Relaxed structures: Zn0.4375Cd0.5625Se/MgS0.1875Se0.8125 on InP(001)

Each layer is strained to the substrate's lattice, and an alloy is one quasirandom cell.

A superlattice of the two layers (Cd14Mg24S5Se43Zn10), relaxed in r2SCAN:
96
Lattice="8.3226 0 0 0 8.3226 0 0 0 35.4033" pbc="T T T"
Zn 0.024 0.088 0.618
Zn 0.03 4.072 0.633
Cd 4.134 0.025 0.686
Cd 4.11 4.135 0.72
Se 6.368 0.017 2.056
Se 6.37 4.147 2.083
Se 1.952 0.11 2.153
Se 1.928 4.044 2.205
Zn 2.004 2.05 3.652
Cd 6.289 2.067 3.7
Cd 2.008 6.26 3.656
Cd 6.322 6.259 3.66
Se 4.021 2.075 5.057
Se 0.12 1.961 5.225
Se 4.163 6.237 5.174
Se 0.003 6.354 5.361
Cd 4.104 0.034 6.747
Cd 0.033 4.115 6.734
Cd 4.092 4.116 6.74
Zn 0.034 0.037 6.761
Se 6.349 0.12 8.167
Se 6.237 4.049 8.273
Se 1.951 8.32 8.305
Se 2.049 4.166 8.411
Zn 2.013 2.055 9.689
Zn 6.313 2.055 9.676
Zn 2.004 6.268 9.711
Cd 6.315 6.275 9.691
Se 4.164 2.044 10.901
Se 4.046 6.262 11.038
Se -0.001 2.074 11.149
Se 0.114 6.245 11.283
Cd 4.118 4.104 12.535
Zn 0.034 0.039 12.587
Cd 4.108 0.044 12.595
Zn 0.03 4.119 12.584
Se 6.344 0.002 13.978
Se 6.334 4.159 13.973
Se 1.962 0.118 14.117
Se 1.98 4.029 14.09
Zn 2.038 2.08 15.592
Cd 6.272 2.076 15.593
Cd 2.054 6.225 15.559
Cd 6.274 6.246 15.586
Se 4.043 2.069 17.033
Se 0.11 2.075 17.112
Se 0.011 6.25 17.218
Se 4.155 6.253 17.161
Mg 0.081 0.027 18.647
Mg 4.077 0.039 18.613
Mg 0.016 4.136 18.609
Mg 4.147 4.122 18.567
Se 6.238 0.041 20.021
S 2.083 0.026 20.068
Se 2.089 4.138 20.085
Se 6.237 4.121 20.062
Mg 2.086 6.309 21.444
Mg 2.026 2.016 21.522
Mg 6.244 6.261 21.48
Mg 6.305 2.06 21.588
Se 0.018 6.269 22.947
Se 4.151 6.27 22.948
S 0.026 2.056 22.967
Se 4.145 2.057 22.965
Mg 0.016 4.106 24.343
Mg 0.067 0.057 24.417
Mg 4.16 4.167 24.398
Mg 4.106 0 24.47
S 2.076 0.01 25.853
Se 6.258 0.009 25.851
Se 2.076 4.158 25.862
Se 6.261 4.157 25.857
Mg 2.1 2.018 27.279
Mg 6.238 2.072 27.35
Mg 2.091 6.311 27.266
Mg 6.243 6.255 27.339
Se 0.03 2.054 28.775
Se 4.146 2.055 28.821
Se 0.03 6.273 28.772
Se 4.144 6.274 28.817
Mg 0.019 4.165 30.205
Mg 0.066 0 30.294
Mg 4.156 4.16 30.281
Mg 4.109 0.009 30.37
S 2.048 0.012 31.741
Se 2.048 4.152 31.733
Se 6.288 4.158 31.72
Se 6.289 0.005 31.753
Mg 2.031 6.302 33.124
Mg 1.97 2.024 33.17
Mg 6.363 2.091 33.236
Mg 6.31 6.233 33.217
Se 4.147 2.089 34.478
Se 4.139 6.234 34.535
S 0.026 2.079 34.701
Se 0.048 6.242 34.753
